Relaxed structures from a DFT study of Se on Si's site at the extrinsic stacking fault on (111) in SiC (F-43m)

They can include metastable forms and reference structures, such as a clean host or a free molecule. Learned potentials proposed many of the starting structures, and made any amorphous part.

A guest at one site (C120SeSi119), relaxed in r2SCAN:
240
Lattice="9.2414 -5.3355 0 0 10.671 0 0 0 25.1666" pbc="T T T"
C 4.623 -2.669 1.878
C 7.703 -2.668 1.879
C 0.002 0 1.879
C 3.082 -0.001 1.879
C 6.163 -0.001 1.878
C 1.542 2.667 1.879
C 4.622 2.667 1.879
C 7.703 2.667 1.879
C 0.002 5.335 1.879
C 3.082 5.335 1.879
C 6.162 5.335 1.879
C 1.542 8.003 1.879
Si 6.163 -3.558 2.506
Si 1.542 -0.89 2.506
Si 4.623 -0.89 2.506
Si 7.703 -0.89 2.506
Si 0.002 1.778 2.507
Si 3.082 1.778 2.506
Si 6.163 1.778 2.506
Si 1.542 4.446 2.506
Si 4.622 4.445 2.506
Si 7.703 4.446 2.506
Si 0.002 7.114 2.506
Si 3.082 7.113 2.506
C 6.163 -3.558 4.391
C 1.543 -0.89 4.392
C 4.623 -0.891 4.391
C 7.704 -0.89 4.391
C 0.002 1.777 4.392
C 3.083 1.777 4.392
C 6.163 1.777 4.391
C 1.543 4.445 4.392
C 4.623 4.445 4.391
C 7.704 4.445 4.392
C 0.003 7.113 4.391
C 3.083 7.113 4.391
Si 7.704 -4.447 5.019
Si 3.083 -1.78 5.018
Si 6.164 -1.78 5.019
Si 1.543 0.888 5.019
Si 4.624 0.888 5.018
Si 7.704 0.888 5.018
Si 0.003 3.556 5.019
Si 3.083 3.556 5.019
Si 6.163 3.556 5.018
Si 1.543 6.224 5.018
Si 4.623 6.223 5.018
Si 0.003 8.891 5.019
C 7.704 -4.448 6.905
C 3.084 -1.781 6.903
C 6.164 -1.78 6.905
C 1.543 0.888 6.905
C 4.625 0.888 6.903
C 7.704 0.888 6.902
C 0.003 3.556 6.905
C 3.084 3.555 6.905
C 6.164 3.555 6.904
C 1.544 6.223 6.904
C 4.624 6.223 6.902
C 0.003 8.891 6.905
Si 4.624 -2.67 7.531
Si 7.704 -2.669 7.532
Si 0.003 -0.002 7.532
Si 3.085 -0.002 7.53
Si 6.165 -0.001 7.531
Si 1.544 2.666 7.532
Si 4.625 2.666 7.531
Si 7.704 2.665 7.531
Si 0.003 5.335 7.53
Si 3.084 5.335 7.531
Si 6.163 5.334 7.53
Si 1.544 8.001 7.531
C 7.705 -2.67 9.419
C 3.088 -0.004 9.412
C 6.167 -0.001 9.414
C 1.545 2.666 9.419
C 4.625 2.666 9.417
C 7.704 2.664 9.416
C 0.002 5.336 9.414
C 3.085 5.335 9.416
C 6.162 5.333 9.414
C 1.545 8.001 9.417
C 4.625 7.999 9.414
C 0.004 10.668 9.419
Si 1.551 -0.893 10.047
Si 4.629 -0.894 10.048
Si 7.705 -0.889 10.05
Si 0.003 1.777 10.046
Si 3.089 1.771 10.047
Si 7.699 4.442 10.042
Si 1.543 4.451 10.042
Si 6.163 7.111 10.05
Si 6.164 1.775 10.051
Si 4.623 4.443 10.05
Si 0.004 7.114 10.05
Si 3.085 7.113 10.051
C 1.553 -0.894 11.937
C 4.631 -0.895 11.928
C 7.707 -0.889 11.941
C 0.006 1.775 11.945
C 3.091 1.77 11.937
C 6.163 1.775 11.944
C 4.621 4.444 11.943
C 7.692 4.44 11.933
C 1.541 4.457 11.933
C 0.002 7.116 11.943
C 3.084 7.114 11.944
C 6.164 7.109 11.941
Si 1.561 2.674 12.515
Si 0.005 10.651 12.515
Si 4.626 -2.666 12.571
Si 7.698 -2.666 12.565
Si 3.094 -0.007 12.598
Si 6.162 -0.005 12.572
Si 4.622 2.664 12.572
Si 7.701 2.664 12.568
Si -0.001 5.34 12.572
Si 3.084 5.338 12.568
Si 6.157 5.335 12.572
Si 1.545 8.004 12.572
C 7.687 -2.659 14.445
C 3.163 -0.048 14.426
C 1.566 2.826 14.383
C 9.117 5.234 14.383
C 6.175 0.004 14.459
C 9.235 0.021 14.46
C 4.628 2.662 14.46
C 7.693 2.663 14.459
C 3.081 5.345 14.458
C 6.14 5.33 14.46
C 1.549 8 14.46
C 4.624 7.989 14.459
Si 3.09 -1.755 15.074
Si 6.151 -1.772 15.079
Si 9.212 -1.755 15.097
Si 4.605 0.869 15.074
Si 7.696 0.891 15.089
Si 3.125 3.58 15.092
Si 6.16 3.555 15.091
Si 1.542 6.227 15.091
Si 4.617 6.229 15.089
Si 7.667 6.239 15.097
Si 0.003 8.843 15.091
Se 1.061 1.166 15.268
C 6.161 -1.779 16.98
C 4.626 0.89 16.981
C 7.701 0.893 16.987
C 0.001 3.572 16.993
C 3.08 3.556 16.987
C 6.159 3.556 16.988
C 1.541 6.228 16.988
C 4.618 6.223 16.987
C 7.689 6.217 16.993
C 0.001 8.894 16.987
C 3.083 8.888 16.981
C 1.539 0.89 17.126
Si 4.622 -2.669 17.607
Si 7.699 -2.666 17.61
Si 3.119 -0.022 17.613
Si 6.163 0 17.607
Si 9.24 0.013 17.618
Si 4.623 2.661 17.612
Si 7.696 2.666 17.614
Si 3.08 5.341 17.614
Si 6.149 5.331 17.618
Si 1.547 8.005 17.612
Si 1.537 2.715 17.665
Si 9.199 5.315 17.664
C 4.622 -2.667 19.499
C 7.701 -2.668 19.5
C 3.082 -0.001 19.505
C 6.161 -0.001 19.499
C 1.541 2.677 19.53
C 4.62 2.667 19.502
C 7.7 2.669 19.503
C 0 5.341 19.507
C 3.079 5.337 19.503
C 6.157 5.333 19.507
C 9.234 5.331 19.53
C 1.541 8.005 19.502
Si 6.16 -3.557 20.129
Si 9.236 -3.553 20.142
Si 4.624 -0.891 20.132
Si 7.701 -0.888 20.129
Si 3.086 1.778 20.136
Si 6.16 1.776 20.129
Si 4.618 4.445 20.132
Si 7.69 4.441 20.144
Si 1.54 4.459 20.144
Si 0 7.118 20.132
Si 3.082 7.116 20.129
Si 1.544 9.778 20.136
C 6.161 -3.557 22.017
C 9.24 -3.556 22.024
C 1.541 -0.889 22.021
C 4.622 -0.89 22.018
C 7.702 -0.889 22.017
C 3.081 1.778 22.021
C 6.161 1.778 22.017
C 4.619 4.445 22.019
C 7.698 4.445 22.026
C 1.54 4.45 22.026
C 0 7.116 22.019
C 3.081 7.115 22.017
Si 3.082 -1.779 22.647
Si 6.162 -1.779 22.646
Si 1.541 0.889 22.648
Si 4.622 0.888 22.647
Si 7.702 0.89 22.645
Si -0.001 3.559 22.649
Si 3.08 3.557 22.648
Si 6.158 3.555 22.649
Si 1.541 6.228 22.649
Si 4.621 6.225 22.645
Si 7.699 6.225 22.649
Si 0 8.893 22.648
C 7.701 -4.446 24.534
C 3.082 -1.779 24.532
C 6.162 -1.779 24.532
C 1.541 0.889 24.533
C 4.622 0.889 24.532
C 7.702 0.889 24.531
C 0.001 3.557 24.534
C 3.081 3.557 24.533
C 6.16 3.556 24.534
C 1.541 6.226 24.534
C 4.622 6.224 24.531
C 0.001 8.893 24.533
Si 4.622 -2.668 25.159
Si 7.702 -2.668 25.16
Si 0.001 0 25.16
Si 3.082 0 25.16
Si 6.162 -0.001 25.159
Si 1.541 2.668 25.16
Si 4.621 2.667 25.161
Si 7.702 2.667 25.16
Si 0.001 5.336 25.16
Si 3.081 5.336 25.16
Si 6.161 5.335 25.16
Si 1.542 8.004 25.161

A guest at one site (C120SeSi119), relaxed in r2SCAN:
240
Lattice="9.2414 -5.3355 0 0 10.671 0 0 0 25.1666" pbc="T T T"
C 7.7 -2.668 1.877
C 0.001 0 1.875
C 3.08 0 1.877
C 6.16 0 1.875
C 1.54 2.667 1.877
C 4.62 2.667 1.877
C 7.702 2.668 1.877
C -0.001 5.335 1.877
C 3.08 5.333 1.875
C 6.162 5.335 1.877
C 1.54 8.002 1.877
C 4.621 8.002 1.877
Si 6.161 -3.558 2.505
Si 4.62 -0.891 2.502
Si 7.699 -0.889 2.501
Si 0 1.779 2.502
Si 3.081 1.778 2.505
Si 6.161 1.779 2.502
Si 1.539 4.446 2.502
Si 4.622 4.446 2.502
Si 7.704 4.447 2.501
Si 0 7.113 2.505
Si 3.081 7.111 2.501
Si 1.541 9.78 2.502
C 6.161 -3.558 4.394
C 9.24 -3.556 4.388
C 4.62 -0.892 4.388
C 7.696 -0.887 4.387
C 3.081 1.778 4.395
C 6.162 1.78 4.388
C 1.538 4.446 4.388
C 4.623 4.446 4.388
C 7.706 4.449 4.387
C 0 7.113 4.394
C 3.08 7.107 4.387
C 1.541 9.779 4.388
Si 7.703 -4.446 5.019
Si 6.159 -1.778 5.019
Si 9.235 -1.775 5.009
Si 1.535 0.885 5.013
Si 4.626 0.885 5.013
Si 7.7 0.889 5.019
Si 3.081 3.563 5.013
Si 6.168 3.56 5.009
Si 1.54 6.222 5.019
Si 4.621 6.222 5.019
Si 0.002 8.893 5.019
Si 3.08 8.884 5.009
C 7.701 -4.445 6.909
C 6.16 -1.78 6.909
C 9.23 -1.773 6.89
C 1.527 0.881 6.901
C 4.634 0.881 6.901
C 7.701 0.89 6.909
C 3.081 3.571 6.901
C 6.172 3.563 6.89
C 1.539 6.223 6.909
C 4.622 6.224 6.909
C 0.001 8.891 6.909
C 3.081 8.879 6.89
Si 7.699 -2.668 7.531
Si 3.081 -0.006 7.497
Si 6.166 -0.003 7.532
Si 9.24 0.001 7.531
Si 1.536 2.67 7.497
Si 4.626 2.67 7.497
Si 7.703 2.668 7.531
Si 3.08 5.34 7.532
Si 6.163 5.336 7.531
Si 9.237 5.332 7.532
Si 1.54 8.001 7.531
Si 4.621 8.001 7.531
C 7.689 -2.664 9.423
C 3.081 -0.177 9.397
C 0.003 0.001 9.429
C 6.158 0.001 9.429
C 9.231 0.008 9.423
C 7.714 2.671 9.423
C 1.388 2.755 9.397
C 4.773 2.755 9.397
C 3.081 5.331 9.429
C 6.171 5.343 9.423
C 1.538 7.99 9.423
C 4.623 7.99 9.423
Se 3.08 1.778 9.536
Si 6.161 -3.558 10.059
Si 9.197 -3.566 10.086
Si 4.651 -0.925 10.086
Si 7.703 -0.891 10.064
Si 6.206 1.769 10.086
Si 7.7 4.445 10.064
Si 1.525 4.489 10.086
Si 4.636 4.489 10.086
Si 0 7.113 10.059
Si 3.081 7.115 10.064
Si 1.511 9.746 10.086
C 6.161 -3.558 11.954
C 9.237 -3.562 11.963
C 4.627 -0.892 11.963
C 7.704 -0.891 11.956
C 3.081 1.778 12.014
C 6.165 1.774 11.963
C 7.699 4.444 11.956
C 1.542 4.451 11.963
C 4.619 4.451 11.963
C 0 7.113 11.954
C 3.081 7.116 11.956
C 1.535 9.779 11.963
Si 4.621 -2.669 12.587
Si 7.701 -2.668 12.587
Si 3.081 0.018 12.575
Si 6.164 -0.002 12.59
Si 1.556 2.658 12.576
Si 4.605 2.658 12.575
Si 7.702 2.667 12.587
Si 0 5.335 12.587
Si 3.081 5.338 12.59
Si 6.161 5.335 12.587
Si 9.239 5.333 12.59
Si 1.54 8.002 12.587
C 7.7 -2.668 14.47
C 3.081 -0.008 14.473
C 6.162 -0.001 14.472
C 9.24 0 14.47
C 1.534 2.671 14.473
C 4.627 2.671 14.473
C 7.703 2.668 14.47
C 3.081 5.336 14.472
C 6.162 5.336 14.47
C 1.54 8.001 14.47
C 4.621 8.001 14.47
C -0.001 10.67 14.472
Si 7.702 -4.446 15.103
Si 6.16 -1.779 15.103
Si 1.543 0.89 15.099
Si 4.618 0.89 15.099
Si 7.701 0.889 15.103
Si 0 3.557 15.104
Si 3.081 3.553 15.099
Si 6.162 3.557 15.104
Si 1.54 6.223 15.103
Si 4.621 6.223 15.103
Si 0.001 8.892 15.103
Si 3.081 8.891 15.104
C 7.702 -4.446 16.994
C 6.16 -1.779 16.994
C 9.239 -1.778 16.995
C 1.54 0.889 16.993
C 4.621 0.889 16.993
C 7.701 0.889 16.994
C 3.081 3.556 16.993
C 6.163 3.558 16.995
C 1.54 6.223 16.994
C 4.621 6.224 16.994
C 0.001 8.892 16.994
C 3.081 8.889 16.995
Si 7.701 -2.668 17.619
Si 0.001 0 17.618
Si 3.081 -0.001 17.617
Si 6.16 0 17.618
Si 1.54 2.667 17.617
Si 4.621 2.667 17.617
Si 7.702 2.668 17.619
Si -0.001 5.335 17.619
Si 3.081 5.334 17.618
Si 6.162 5.335 17.619
Si 1.541 8.002 17.619
Si 4.62 8.002 17.619
C 4.621 -2.669 19.505
C 7.701 -2.668 19.505
C 0 -0.001 19.504
C 3.081 -0.001 19.504
C 6.161 -0.001 19.504
C 1.54 2.667 19.504
C 4.621 2.667 19.504
C 7.702 2.667 19.505
C 0 5.335 19.505
C 3.081 5.335 19.504
C 6.161 5.335 19.505
C 1.54 8.002 19.505
Si 6.161 -3.558 20.132
Si 1.54 -0.89 20.131
Si 4.621 -0.89 20.131
Si 7.701 -0.89 20.131
Si 0 1.778 20.131
Si 3.081 1.778 20.13
Si 6.161 1.778 20.131
Si 1.54 4.445 20.131
Si 4.621 4.445 20.131
Si 7.701 4.446 20.131
Si 0 7.113 20.132
Si 3.081 7.113 20.131
C 6.161 -3.558 22.018
C 1.54 -0.89 22.017
C 4.621 -0.89 22.017
C 7.701 -0.89 22.018
C 0 1.778 22.017
C 3.08 1.778 22.017
C 6.161 1.778 22.017
C 1.54 4.446 22.017
C 4.621 4.446 22.017
C 7.701 4.446 22.018
C 0 7.113 22.018
C 3.08 7.113 22.018
Si 7.701 -4.447 22.644
Si 3.081 -1.779 22.644
Si 6.161 -1.779 22.644
Si 1.541 0.889 22.643
Si 4.62 0.889 22.643
Si 7.701 0.889 22.644
Si 0 3.556 22.644
Si 3.081 3.556 22.643
Si 6.161 3.556 22.644
Si 1.54 6.224 22.644
Si 4.621 6.224 22.644
Si 0 8.892 22.644
C 7.701 -4.447 24.53
C 3.08 -1.779 24.531
C 6.161 -1.779 24.53
C 1.541 0.889 24.53
C 4.62 0.889 24.53
C 7.701 0.889 24.53
C 0 3.556 24.531
C 3.08 3.556 24.53
C 6.161 3.556 24.531
C 1.54 6.224 24.53
C 4.621 6.224 24.53
C 0 8.892 24.53
Si 4.621 -2.669 25.157
Si 7.701 -2.668 25.157
Si 0.001 0 25.156
Si 3.081 0 25.157
Si 6.16 0 25.156
Si 1.541 2.667 25.157
Si 4.62 2.667 25.157
Si 7.702 2.667 25.157
Si 0 5.335 25.157
Si 3.081 5.334 25.156
Si 6.161 5.335 25.157
Si 1.54 8.002 25.157

A guest at one site (C120SeSi119), relaxed in r2SCAN:
240
Lattice="9.2414 -5.3355 0 0 10.671 0 0 0 25.1666" pbc="T T T"
C 7.702 -2.678 1.881
C 3.081 -0.011 1.879
C 6.162 -0.01 1.879
C 1.54 2.656 1.879
C 4.621 2.656 1.879
C 7.701 2.658 1.881
C 0 5.326 1.88
C 3.081 5.319 1.872
C 6.161 5.326 1.88
C 1.54 7.992 1.877
C 4.621 7.992 1.877
C 0 10.661 1.878
Si 4.622 -0.9 2.505
Si 7.701 -0.899 2.507
Si 0.001 1.767 2.507
Si 3.081 1.766 2.506
Si 6.161 1.767 2.507
Si 1.541 4.434 2.504
Si 4.621 4.433 2.504
Si 7.702 4.436 2.507
Si 0.001 7.104 2.507
Si 3.081 7.095 2.496
Si 6.161 7.104 2.507
Si 1.54 9.771 2.505
C 4.621 -0.904 4.389
C 7.7 -0.901 4.395
C 0.001 1.764 4.395
C 3.081 1.764 4.394
C 6.16 1.764 4.395
C 1.539 4.429 4.392
C 4.622 4.429 4.392
C 7.703 4.435 4.394
C 0 7.101 4.395
C 3.081 7.083 4.373
C 6.161 7.101 4.395
C 1.541 9.766 4.389
Si 6.159 -1.791 5.023
Si 9.239 -1.792 5.016
Si 1.543 0.872 5.022
Si 4.619 0.872 5.022
Si 7.701 0.877 5.023
Si 3.081 3.542 5.016
Si 6.165 3.543 5.016
Si 1.541 6.207 5.016
Si 4.621 6.207 5.016
Si 7.702 6.213 5.022
Si 0.003 8.88 5.023
Si 3.081 8.856 4.994
C 6.158 -1.79 6.913
C 9.235 -1.791 6.907
C 1.547 0.874 6.915
C 4.613 0.874 6.916
C 7.699 0.878 6.911
C 3.081 3.546 6.91
C 6.169 3.545 6.906
C 1.537 6.201 6.905
C 4.625 6.201 6.905
C 7.704 6.213 6.911
C 3.081 8.834 6.852
C 0.004 8.881 6.913
Si 7.697 -2.679 7.536
Si 3.08 -0.079 7.511
Si 6.156 -0.009 7.541
Si 9.237 -0.01 7.537
Si 1.537 2.661 7.507
Si 4.626 2.662 7.507
Si 7.706 2.657 7.536
Si 3.081 5.329 7.538
Si 6.167 5.325 7.537
Si 1.544 7.978 7.532
Si 4.619 7.977 7.531
Si 0.005 10.662 7.541
C 3.078 -0.376 9.289
C 7.703 -2.665 9.426
C 0.014 0 9.431
C 6.146 0.001 9.431
C 9.213 0.007 9.427
C 7.701 2.67 9.426
C 1.45 2.779 9.408
C 4.716 2.785 9.405
C 3.081 5.343 9.429
C 6.19 5.344 9.427
C 1.506 7.943 9.423
C 4.655 7.944 9.422
Si 4.617 -0.954 10.03
Si 3.081 7.116 10.049
Si 1.542 9.716 10.031
Si 6.18 -3.569 10.058
Si 9.221 -3.56 10.07
Si 7.691 -0.888 10.06
Si 6.182 1.777 10.069
Si 9.223 1.765 10.058
Se 3.084 1.853 10.086
Si 7.711 4.448 10.06
Si 1.52 4.511 10.073
Si 4.642 4.513 10.073
C 1.543 -0.878 11.94
C 4.617 -0.877 11.939
C 3.08 7.129 11.95
C 6.168 -3.541 11.955
C 7.698 -0.875 11.956
C 0.007 1.796 11.96
C 6.154 1.797 11.959
C 9.234 1.793 11.955
C 1.532 4.479 11.963
C 4.629 4.479 11.963
C 7.704 4.461 11.956
C 3.08 1.853 12.108
Si 4.62 -2.654 12.575
Si 7.699 -2.65 12.584
Si 0.007 0.01 12.577
Si 3.08 -0.004 12.579
Si 6.153 0.01 12.576
Si 9.23 0.024 12.588
Si 1.509 2.721 12.621
Si 4.651 2.722 12.621
Si 7.703 2.685 12.584
Si 3.081 5.36 12.587
Si 6.172 5.36 12.588
Si 1.54 8.017 12.575
C 4.62 -2.654 14.464
C 7.701 -2.652 14.471
C 0.002 0.014 14.465
C 3.08 0.018 14.466
C 6.158 0.014 14.465
C 9.237 0.017 14.474
C 1.529 2.693 14.493
C 4.632 2.692 14.493
C 7.701 2.684 14.471
C 3.08 5.351 14.472
C 6.165 5.352 14.474
C 1.541 8.017 14.465
Si 7.704 -4.431 15.103
Si 3.08 -1.767 15.099
Si 6.159 -1.765 15.1
Si 9.231 -1.758 15.117
Si 1.538 0.904 15.104
Si 4.623 0.904 15.103
Si 7.698 0.905 15.103
Si 3.08 3.577 15.112
Si 6.171 3.578 15.117
Si 1.538 6.24 15.103
Si 4.622 6.24 15.103
Si 0.002 8.906 15.1
C 7.703 -4.435 16.995
C 3.08 -1.768 16.991
C 6.16 -1.768 16.993
C 9.238 -1.765 17.003
C 1.541 0.9 16.994
C 4.62 0.9 16.994
C 7.699 0.901 16.995
C 3.08 3.569 16.999
C 6.165 3.57 17.003
C 1.539 6.235 16.995
C 4.621 6.235 16.994
C 0.001 8.903 16.993
Si 4.62 -2.658 17.62
Si 7.699 -2.658 17.623
Si 0.001 0.009 17.621
Si 3.08 0.009 17.62
Si 6.16 0.009 17.621
Si 9.24 0.012 17.623
Si 1.539 2.678 17.622
Si 4.622 2.678 17.622
Si 7.703 2.678 17.623
Si 3.08 5.347 17.622
Si 6.163 5.347 17.623
Si 1.54 8.013 17.62
C 4.62 -2.662 19.505
C 7.7 -2.663 19.508
C 0 0.005 19.506
C 3.08 0.005 19.505
C 6.161 0.005 19.506
C 1.54 2.673 19.507
C 4.621 2.673 19.507
C 7.702 2.673 19.508
C 0 5.342 19.508
C 3.08 5.341 19.507
C 6.161 5.342 19.508
C 1.54 8.009 19.505
Si 6.16 -3.552 20.135
Si 1.54 -0.885 20.134
Si 4.621 -0.885 20.134
Si 7.701 -0.885 20.135
Si 0 1.783 20.134
Si 3.081 1.782 20.134
Si 6.161 1.783 20.134
Si 1.54 4.451 20.134
Si 4.621 4.451 20.134
Si 7.701 4.451 20.135
Si 0.001 7.119 20.135
Si 3.08 7.119 20.134
C 6.161 -3.557 22.02
C 1.54 -0.89 22.019
C 4.621 -0.89 22.019
C 7.701 -0.889 22.02
C 0 1.778 22.02
C 3.081 1.777 22.018
C 6.161 1.778 22.02
C 1.54 4.446 22.019
C 4.621 4.446 22.019
C 7.701 4.446 22.02
C 0 7.114 22.02
C 3.081 7.114 22.019
Si 7.701 -4.447 22.647
Si 6.161 -1.779 22.647
Si 1.54 0.888 22.647
Si 4.621 0.888 22.647
Si 7.702 0.889 22.647
Si 0 3.556 22.647
Si 3.081 3.555 22.646
Si 6.161 3.556 22.647
Si 1.54 6.223 22.647
Si 4.621 6.223 22.647
Si 0 8.892 22.647
Si 3.081 8.891 22.647
C 6.161 -1.784 24.533
C 1.54 0.883 24.532
C 4.621 0.883 24.532
C 7.702 0.884 24.533
C 3.081 3.549 24.53
C 0 3.552 24.533
C 6.161 3.551 24.533
C 1.54 6.219 24.532
C 4.621 6.219 24.532
C 7.701 6.22 24.533
C 0 8.887 24.533
C 3.081 8.887 24.532
Si 7.701 -2.674 25.161
Si 3.081 -0.007 25.159
Si 6.162 -0.006 25.16
Si 1.541 2.66 25.159
Si 4.621 2.661 25.159
Si 7.701 2.662 25.161
Si 0 5.329 25.16
Si 3.081 5.326 25.156
Si 6.161 5.329 25.16
Si 1.54 7.997 25.159
Si 4.621 7.997 25.159
Si 0 10.665 25.16

A guest at one site (C120SeSi119), relaxed in r2SCAN:
240
Lattice="9.2414 -5.3355 0 0 10.671 0 0 0 25.1666" pbc="T T T"
C 9.231 -5.33 1.875
C 4.611 -2.662 1.877
C 7.69 -2.662 1.873
C 3.069 0.006 1.875
C 6.145 0.009 1.868
C 9.23 0.006 1.874
C 1.529 2.674 1.875
C 4.609 2.674 1.875
C 7.691 2.673 1.877
C 3.071 5.342 1.875
C 6.151 5.341 1.877
C 1.53 8.009 1.877
Si 6.151 -3.551 2.504
Si 9.23 -3.552 2.501
Si 1.529 -0.883 2.503
Si 4.608 -0.882 2.5
Si 7.683 -0.88 2.492
Si 3.068 1.785 2.503
Si 6.148 1.785 2.5
Si 9.231 1.784 2.504
Si 1.53 4.453 2.501
Si 4.609 4.452 2.504
Si 7.691 4.452 2.503
Si 3.07 7.119 2.503
C 6.148 -3.55 4.392
C 9.227 -3.548 4.386
C 1.527 -0.881 4.391
C 4.604 -0.881 4.388
C 7.673 -0.873 4.369
C 3.067 1.786 4.391
C 6.145 1.789 4.388
C 9.229 1.785 4.392
C 1.525 4.454 4.386
C 4.606 4.453 4.391
C 7.691 4.454 4.391
C 3.068 7.119 4.391
Si 7.69 -4.437 5.019
Si 6.144 -1.769 5.012
Si 9.209 -1.76 4.99
Si 1.525 0.9 5.019
Si 4.607 0.897 5.012
Si 7.684 0.899 5.012
Si 3.063 3.564 5.018
Si 6.149 3.568 5.012
Si 9.229 3.564 5.019
Si 1.527 6.229 5.019
Si 4.608 6.231 5.019
Si 3.066 8.897 5.012
C 9.19 -1.748 6.848
C 7.692 -4.437 6.909
C 6.137 -1.769 6.901
C 1.529 0.903 6.912
C 4.61 0.895 6.906
C 7.681 0.905 6.901
C 3.062 3.558 6.912
C 6.153 3.57 6.902
C 9.231 3.566 6.907
C 1.528 6.228 6.909
C 4.608 6.229 6.907
C 3.065 8.894 6.903
Si 9.234 -5.326 7.537
Si 7.679 -2.652 7.528
Si 3.071 0 7.504
Si 6.154 0.004 7.534
Si 9.216 0.011 7.527
Si 1.469 2.707 7.507
Si 4.617 2.675 7.504
Si 7.694 2.678 7.534
Si 3.069 5.336 7.537
Si 6.152 5.346 7.532
Si 1.527 8.006 7.532
Si 4.608 8.004 7.534
C 1.211 2.854 9.286
C 7.63 -2.667 9.42
C 3.13 -0.134 9.404
C 0.005 0.012 9.427
C 6.165 -0.003 9.425
C 9.206 0.059 9.419
C 4.768 2.692 9.401
C 7.721 2.689 9.423
C 3.072 5.322 9.428
C 6.161 5.334 9.422
C 1.542 8.003 9.422
C 4.611 7.976 9.423
Si 9.184 -3.522 10.027
Si 7.702 -0.89 10.045
Si 1.48 4.475 10.027
Si 4.665 -0.939 10.069
Se 3.146 1.745 10.082
Si 6.228 1.764 10.069
Si 9.239 1.801 10.054
Si 4.628 4.466 10.065
Si 7.706 4.455 10.056
Si 3.075 7.104 10.056
Si 6.138 7.105 10.054
Si 1.526 9.766 10.066
C 7.712 -0.897 11.946
C 0.009 1.776 11.936
C 1.547 4.437 11.935
C 1.557 -0.892 11.956
C 4.643 -0.912 11.959
C 6.192 1.769 11.959
C 4.631 4.432 11.956
C 7.713 4.442 11.952
C 0.015 7.112 11.952
C 3.09 7.104 11.952
C 6.168 7.101 11.952
C 3.143 1.741 12.104
Si 7.711 -2.674 12.571
Si 3.109 -0.053 12.617
Si 0.01 0.002 12.573
Si 6.18 -0.012 12.583
Si 1.535 2.67 12.575
Si 4.681 2.668 12.617
Si 7.726 2.665 12.585
Si 0.01 5.328 12.571
Si 3.083 5.324 12.572
Si 6.175 5.328 12.58
Si 1.553 7.993 12.58
Si 4.634 7.982 12.585
C 7.711 -2.674 14.461
C 0.012 -0.005 14.462
C 3.094 -0.022 14.489
C 6.173 -0.008 14.468
C 1.554 2.659 14.462
C 4.646 2.665 14.489
C 7.716 2.664 14.47
C 0.01 5.328 14.461
C 3.09 5.326 14.461
C 6.173 5.328 14.467
C 1.552 7.995 14.467
C 4.631 7.991 14.47
Si 7.712 -4.451 15.097
Si 6.171 -1.787 15.099
Si 1.55 0.88 15.1
Si 4.636 0.88 15.108
Si 7.713 0.883 15.099
Si 0.008 3.551 15.096
Si 3.093 3.552 15.1
Si 6.182 3.555 15.113
Si 1.549 6.216 15.097
Si 4.631 6.214 15.1
Si 0.013 8.888 15.1
Si 3.092 8.874 15.113
C 7.709 -4.45 16.989
C 6.168 -1.784 16.991
C 1.548 0.885 16.99
C 4.629 0.884 16.996
C 7.709 0.885 16.991
C 0.007 3.552 16.988
C 3.087 3.552 16.99
C 6.172 3.554 16.999
C 1.547 6.219 16.989
C 4.628 6.218 16.991
C 0.009 8.889 16.991
C 3.088 8.883 16.999
Si 7.708 -2.672 17.616
Si 0.006 -0.004 17.617
Si 3.087 -0.006 17.619
Si 6.169 -0.005 17.618
Si 1.546 2.663 17.616
Si 4.628 2.664 17.619
Si 7.71 2.663 17.62
Si 0.006 5.331 17.616
Si 3.086 5.331 17.617
Si 6.169 5.332 17.62
Si 1.546 7.997 17.62
Si 4.628 7.996 17.62
C 4.624 -2.671 19.504
C 7.704 -2.67 19.501
C 0.003 -0.002 19.502
C 3.083 -0.002 19.503
C 6.164 -0.003 19.503
C 1.542 2.666 19.501
C 4.623 2.666 19.503
C 7.705 2.665 19.504
C 0.003 5.333 19.501
C 3.083 5.333 19.502
C 6.164 5.334 19.504
C 1.542 8 19.504
Si 6.164 -3.559 20.132
Si 4.623 -0.891 20.13
Si 7.703 -0.891 20.13
Si 0.002 1.777 20.13
Si 3.082 1.777 20.13
Si 6.163 1.777 20.13
Si 1.542 4.444 20.13
Si 4.623 4.445 20.131
Si 7.703 4.444 20.131
Si 0.002 7.111 20.132
Si 3.083 7.112 20.131
Si 1.542 9.78 20.131
C 6.159 -3.556 22.016
C 9.239 -3.556 22.015
C 1.538 -0.889 22.016
C 4.618 -0.889 22.016
C 7.699 -0.889 22.015
C 3.078 1.78 22.015
C 6.159 1.779 22.016
C 9.24 1.779 22.016
C 1.538 4.447 22.015
C 4.619 4.447 22.016
C 7.699 4.447 22.016
C 3.079 7.114 22.016
Si 7.699 -4.446 22.644
Si 3.078 -1.778 22.644
Si 6.158 -1.777 22.643
Si 9.239 -1.778 22.643
Si 1.537 0.89 22.643
Si 4.617 0.891 22.642
Si 7.698 0.89 22.643
Si 3.077 3.558 22.643
Si 6.158 3.558 22.644
Si 9.239 3.557 22.644
Si 1.538 6.226 22.644
Si 4.618 6.226 22.644
C 7.695 -4.444 24.529
C 3.074 -1.775 24.53
C 6.154 -1.775 24.528
C 9.235 -1.775 24.528
C 1.533 0.893 24.528
C 4.612 0.894 24.526
C 7.694 0.893 24.528
C 3.074 3.561 24.528
C 6.154 3.56 24.53
C 9.235 3.56 24.529
C 1.534 6.228 24.529
C 4.615 6.228 24.529
Si 9.234 -5.332 25.156
Si 4.614 -2.664 25.157
Si 7.694 -2.664 25.155
Si 3.073 0.004 25.156
Si 6.151 0.005 25.152
Si 9.234 0.004 25.155
Si 1.533 2.671 25.156
Si 4.613 2.672 25.156
Si 7.694 2.671 25.157
Si 3.074 5.339 25.156
Si 6.154 5.339 25.157
Si 1.533 8.007 25.157
